Relaxed structures: R-3m Sb2Te3(0001) on I-42d AgGaTe2(110)

7 cells of Sb2Te3(0001) on 2 of AgGaTe2(110), with [10-10] along [1-11]; the film is strained by +2.0% and −4.9% in the plane and +1.7% along its normal. The learned potential PET-MAD placed the film on the substrate, for up to three pairs of terminations. DFT then relaxed up to 6 Å on each side of the interface, with the rest of the substrate held and the rest of the film rigid, and the same atoms of each slab alone.

The interface (20 Ag, 20 Ga, 42 Sb and 103 Te atoms), relaxed in r2SCAN+rVV10:
185
Lattice="7.5084 0 0 3.1295 14.3643 0 0 0 67.2" pbc="T T F"
Te 6.347 6.201 7.203
Te 4.158 13.383 7.203
Te 3.776 2.854 7.813
Te 9.095 10.036 7.813
Ag 3.168 0.155 8.426
Ga 6.065 3.987 8.35
Ag 8.486 7.337 8.426
Ga 3.875 11.169 8.35
Ag 5.549 6.928 9.758
Ag 3.36 14.11 9.758
Te 7.633 2.63 9.924
Te 5.444 9.812 9.924
Ga 2.579 3.597 10.016
Ga 7.898 10.779 10.016
Te 2.801 6.217 10.124
Te 8.12 13.399 10.124
Te 3.825 2.63 12.148
Te 9.144 9.812 12.148
Ga 3.754 0 12.227
Ag 6.414 3.591 12.227
Ga 1.565 7.182 12.227
Ag 4.224 10.773 12.227
Te 6.578 6.348 12.306
Te 4.389 13.53 12.306
Te 2.824 6.348 14.382
Te 8.143 13.53 14.382
Ga 0 0 14.461
Te 7.579 2.63 14.54
Ag 2.659 3.591 14.461
Ga 5.319 7.182 14.461
Te 5.389 9.812 14.54
Ag 7.979 10.773 14.461
Te 6.484 6.221 16.617
Te 4.295 13.403 16.617
Ag 3.754 0 16.696
Ga 6.414 3.591 16.696
Ag 1.565 7.182 16.696
Ga 4.224 10.773 16.696
Te 3.919 2.757 16.775
Te 9.238 9.939 16.775
Ag 0 0 18.93
Te 7.673 2.757 18.851
Ga 2.659 3.591 18.93
Ag 5.319 7.182 18.93
Te 5.484 9.939 18.851
Ga 7.979 10.773 18.93
Te 2.73 6.221 19.009
Te 8.049 13.403 19.009
Te 3.825 2.63 21.085
Te 9.144 9.812 21.085
Ga 3.754 0 21.164
Ag 6.414 3.591 21.164
Te 6.578 6.348 21.243
Ga 1.565 7.182 21.164
Ag 4.224 10.773 21.164
Te 4.389 13.53 21.243
Te 2.846 6.349 23.331
Te 8.154 13.536 23.339
Ga 0.02 0.005 23.399
Ag 2.639 3.576 23.406
Ga 5.341 7.211 23.386
Ag 7.986 10.764 23.423
Te 7.539 2.634 23.484
Te 5.371 9.838 23.494
Te 6.538 6.222 25.502
Te 4.335 13.404 25.538
Ga 6.3 3.599 25.608
Te 3.849 2.617 25.715
Te 9.235 9.741 25.683
Ga 4.16 10.77 25.654
Ag 1.786 6.854 25.881
Ag 7.082 14.094 25.863
Ga 2.305 4.037 27.239
Ga 7.684 11.14 27.203
Ag 7.02 0.245 27.322
Ag 4.862 7.393 27.304
Te 7.504 2.937 27.826
Te 5.387 10.067 27.858
Te 7.983 13.352 28.346
Te 2.683 6.232 28.4
Te 4.122 8.694 31.443
Te 7.811 10.744 31.434
Te 3.964 12.832 31.41
Te 4.496 0.575 31.502
Te 0.674 2.549 31.5
Te 4.342 4.582 31.472
Te 7.921 6.661 31.453
Sb 5.306 10.8 33.143
Sb 9.002 12.853 33.142
Sb 2.011 0.534 33.196
Sb 5.681 2.614 33.23
Sb 1.844 4.656 33.177
Sb 5.497 6.701 33.178
Sb 9.142 8.742 33.173
Te 7.085 0.576 35.197
Te 3.234 2.647 35.179
Te 6.916 4.714 35.21
Te 3.054 6.756 35.212
Te 6.718 8.809 35.178
Te 2.885 10.851 35.162
Te 6.558 12.89 35.186
Sb 4.644 0.657 37.2
Sb 0.8 2.709 37.2
Sb 4.465 4.761 37.2
Sb 8.13 6.813 37.2
Sb 4.287 8.865 37.2
Sb 7.952 10.917 37.2
Sb 4.108 12.969 37.2
Te 2.17 0.681 38.923
Te 5.835 2.733 38.923
Te 1.992 4.785 38.923
Te 5.657 6.838 38.923
Te 9.322 8.89 38.923
Te 5.478 10.942 38.923
Te 9.143 12.994 38.923
Te 7.066 0.585 42.024
Te 3.223 2.637 42.024
Te 6.888 4.689 42.024
Te 3.044 6.741 42.024
Te 6.709 8.793 42.024
Te 2.866 10.845 42.024
Te 6.531 12.897 42.024
Sb 4.582 0.614 43.747
Sb 0.739 2.666 43.747
Sb 4.404 4.718 43.747
Sb 8.069 6.77 43.747
Sb 4.225 8.822 43.747
Sb 7.89 10.874 43.747
Sb 4.047 12.926 43.747
Te 2.111 0.635 45.751
Te 5.776 2.687 45.751
Te 1.932 4.739 45.751
Te 5.597 6.791 45.751
Te 9.262 8.843 45.751
Te 5.419 10.895 45.751
Te 9.084 12.947 45.751
Sb 7.146 0.657 47.756
Sb 3.303 2.709 47.756
Sb 6.968 4.761 47.756
Sb 3.124 6.813 47.756
Sb 6.789 8.865 47.756
Sb 2.946 10.917 47.756
Sb 6.611 12.969 47.756
Te 4.673 0.681 49.479
Te 0.83 2.733 49.479
Te 4.495 4.785 49.479
Te 8.16 6.838 49.479
Te 4.316 8.89 49.479
Te 7.981 10.942 49.479
Te 4.138 12.994 49.479
Te 2.061 0.585 52.58
Te 5.726 2.637 52.58
Te 1.882 4.689 52.58
Te 5.547 6.741 52.58
Te 9.212 8.793 52.58
Te 5.369 10.845 52.58
Te 9.034 12.897 52.58
Sb 7.085 0.614 54.303
Sb 3.242 2.666 54.303
Sb 6.907 4.718 54.303
Sb 3.063 6.77 54.303
Sb 6.728 8.822 54.303
Sb 2.885 10.874 54.303
Sb 6.55 12.926 54.303
Te 4.663 0.676 56.298
Te 0.819 2.728 56.298
Te 4.484 4.78 56.298
Te 8.149 6.832 56.298
Te 4.306 8.884 56.298
Te 7.971 10.936 56.298
Te 4.127 12.988 56.298
Sb 2.216 0.725 58.301
Sb 5.881 2.777 58.301
Sb 2.038 4.829 58.301
Sb 5.703 6.881 58.301
Sb 9.367 8.934 58.301
Sb 5.524 10.986 58.301
Sb 9.189 13.038 58.301
Te 7.264 0.765 60.017
Te 3.421 2.817 60.017
Te 7.086 4.869 60.017
Te 3.242 6.921 60.017
Te 6.907 8.973 60.017
Te 3.064 11.025 60.017
Te 6.729 13.077 60.017

The strained slab of R-3m Sb2Te3(0001) alone (42 Sb and 63 Te atoms), relaxed in r2SCAN+rVV10:
105
Lattice="7.5084 0 0 3.1295 14.3643 0 0 0 43.2" pbc="T T F"
Te 4.482 0.499 7.334
Te 0.639 2.552 7.335
Te 4.304 4.606 7.336
Te 7.969 6.656 7.336
Te 4.126 8.707 7.336
Te 7.79 10.76 7.334
Te 3.947 12.812 7.334
Sb 5.684 2.593 9.05
Sb 1.841 4.644 9.05
Sb 9.171 8.75 9.05
Sb 5.327 10.802 9.049
Sb 8.992 12.853 9.049
Sb 2.019 0.541 9.05
Sb 5.506 6.695 9.051
Te 7.085 0.59 11.054
Te 3.241 2.643 11.055
Te 6.907 4.692 11.054
Te 3.063 6.745 11.054
Te 6.728 8.798 11.053
Te 2.884 10.849 11.053
Te 6.549 12.901 11.054
Sb 4.654 0.653 13.049
Sb 0.81 2.705 13.049
Sb 4.475 4.757 13.049
Sb 8.14 6.809 13.049
Sb 4.296 8.861 13.049
Sb 7.962 10.913 13.049
Sb 4.118 12.965 13.049
Te 2.18 0.677 14.772
Te 5.845 2.729 14.772
Te 2.002 4.781 14.772
Te 5.667 6.833 14.772
Te 9.332 8.885 14.772
Te 5.488 10.937 14.772
Te 9.153 12.989 14.772
Te 7.076 0.581 17.873
Te 3.233 2.633 17.873
Te 6.898 4.685 17.873
Te 3.054 6.737 17.873
Te 6.719 8.789 17.873
Te 2.876 10.841 17.873
Te 6.541 12.893 17.873
Sb 4.592 0.61 19.596
Sb 0.749 2.662 19.596
Sb 4.414 4.714 19.596
Sb 8.079 6.766 19.596
Sb 4.235 8.818 19.596
Sb 7.9 10.87 19.596
Sb 4.057 12.922 19.596
Te 2.121 0.631 21.6
Te 5.786 2.683 21.6
Te 1.942 4.735 21.6
Te 5.607 6.787 21.6
Te 9.272 8.839 21.6
Te 5.429 10.891 21.6
Te 9.094 12.943 21.6
Sb 7.156 0.653 23.606
Sb 3.313 2.705 23.606
Sb 6.978 4.757 23.606
Sb 3.134 6.809 23.606
Sb 6.799 8.861 23.606
Sb 2.956 10.913 23.606
Sb 6.621 12.965 23.606
Te 4.683 0.677 25.329
Te 0.84 2.729 25.329
Te 4.505 4.781 25.329
Te 8.17 6.833 25.329
Te 4.326 8.885 25.329
Te 7.991 10.937 25.329
Te 4.148 12.989 25.329
Te 2.071 0.581 28.43
Te 5.736 2.633 28.43
Te 1.892 4.685 28.43
Te 5.557 6.737 28.43
Te 9.222 8.789 28.43
Te 5.379 10.841 28.43
Te 9.044 12.893 28.43
Sb 7.095 0.61 30.153
Sb 3.252 2.662 30.153
Sb 6.917 4.714 30.153
Sb 3.073 6.766 30.153
Sb 6.738 8.818 30.153
Sb 2.895 10.87 30.153
Sb 6.56 12.922 30.153
Te 4.673 0.671 32.148
Te 0.829 2.724 32.148
Te 4.494 4.776 32.148
Te 8.159 6.828 32.148
Te 4.316 8.88 32.148
Te 7.981 10.932 32.148
Te 4.137 12.984 32.148
Sb 2.226 0.721 34.151
Sb 5.891 2.773 34.151
Sb 2.048 4.825 34.151
Sb 5.713 6.877 34.151
Sb 9.378 8.929 34.151
Sb 5.534 10.981 34.151
Sb 9.199 13.033 34.151
Te 7.274 0.761 35.866
Te 3.431 2.813 35.866
Te 7.096 4.865 35.866
Te 3.252 6.917 35.866
Te 6.917 8.969 35.866
Te 3.074 11.021 35.866
Te 6.739 13.073 35.866
